Relaxed surfaces of ON3Ti4 (Pm-3m)

Miller indices refer to the conventional cell with roughly a = 4.2 Å. A slab's termination, or an adsorbate's site, needn't be the most stable one. Unless it was free, the lattice is the bulk crystal's, which may come from another functional.

A (100) slab (6 N, 2 O and 8 Ti atoms), relaxed in RPBE with the first 8 atoms held:
16
Lattice="4.2838 0 0 0 4.2838 0 0 0 21.1257" pbc="T T F"
O 0 0 6.017
N 2.142 2.142 6.001
Ti 2.142 0 6.246
Ti 0 2.142 6.246
Ti 0 0 8.242
N 2.142 0 8.242
N 0 2.142 8.242
Ti 2.142 2.142 8.242
O 0 0 10.374
Ti 2.142 0 10.405
Ti 0 2.142 10.405
N 2.142 2.142 10.397
Ti 0 0 12.446
Ti 2.142 2.142 12.411
N 2.142 0 12.603
N 0 2.142 12.603

A (100) slab (6 N, 2 O and 8 Ti atoms), relaxed in RPBE with the first 8 atoms held:
16
Lattice="4.2838 0 0 0 4.2838 0 0 0 21.1257" pbc="T T F"
N 2.142 0 6.034
N 0 2.142 6.034
Ti 0 0 6.18
Ti 2.142 2.142 6.228
O 0 0 8.242
Ti 2.142 0 8.242
Ti 0 2.142 8.242
N 2.142 2.142 8.242
Ti 2.142 2.142 10.347
N 2.142 0 10.382
N 0 2.142 10.382
Ti 0 0 10.513
Ti 2.142 0 12.396
Ti 0 2.142 12.396
N 2.142 2.142 12.63
O 0 0 12.668

A (100) slab with H added as an adsorbate (1 H, 12 N, 4 O and 16 Ti atoms), relaxed in RPBE with the first 16 atoms held:
33
Lattice="4.2838 4.2838 0 -4.2838 4.2838 0 0 0 21.1257" pbc="T T F"
O 0 0 6.017
N -2.142 2.142 6.001
N 2.142 2.142 6.001
O 0 4.284 6.017
Ti 0 2.142 6.246
Ti -2.142 4.284 6.246
Ti 2.142 4.284 6.246
Ti 0 6.426 6.246
Ti 0 0 8.242
Ti -2.142 2.142 8.242
N 0 2.142 8.242
Ti 2.142 2.142 8.242
N -2.142 4.284 8.242
Ti 0 4.284 8.242
N 2.142 4.284 8.242
N 0 6.426 8.242
O 0 0 10.365
N -2.142 2.142 10.399
Ti 0 2.136 10.374
N 2.142 2.142 10.399
Ti -2.148 4.284 10.374
O 0 4.284 10.377
Ti 2.148 4.284 10.374
Ti 0 6.431 10.374
Ti -2.142 2.142 12.413
Ti 2.142 2.142 12.413
Ti 0 4.284 12.435
N 0 2.137 12.563
N -2.147 4.284 12.563
N 2.147 4.284 12.563
N 0 6.431 12.563
Ti 0 0 12.773
H 0 0 14.506

A (100) slab with H added as an adsorbate (1 H, 12 N, 4 O and 16 Ti atoms), relaxed in RPBE with the first 16 atoms held:
33
Lattice="4.2838 4.2838 0 -4.2838 4.2838 0 0 0 21.1257" pbc="T T F"
N 0 2.142 6.034
N -2.142 4.284 6.034
N 2.142 4.284 6.034
N 0 6.426 6.034
Ti 0 0 6.18
Ti -2.142 2.142 6.228
Ti 2.142 2.142 6.228
Ti 0 4.284 6.18
O 0 0 8.242
N -2.142 2.142 8.242
Ti 0 2.142 8.242
N 2.142 2.142 8.242
Ti -2.142 4.284 8.242
O 0 4.284 8.242
Ti 2.142 4.284 8.242
Ti 0 6.426 8.242
N 0 2.142 10.395
Ti -2.142 2.181 10.357
N -2.142 4.284 10.384
N 2.142 4.284 10.389
Ti -2.142 6.386 10.357
N 0 6.426 10.395
Ti -4.269 4.284 10.513
Ti -0.014 4.284 10.509
Ti 0 2.141 12.417
Ti 2.143 4.284 12.389
Ti 0 6.427 12.417
N 2.142 2.165 12.577
Ti -2.143 4.284 12.608
O 0.021 4.284 12.634
O 4.263 4.284 12.64
N 2.142 6.402 12.577
H -2.141 4.284 14.378
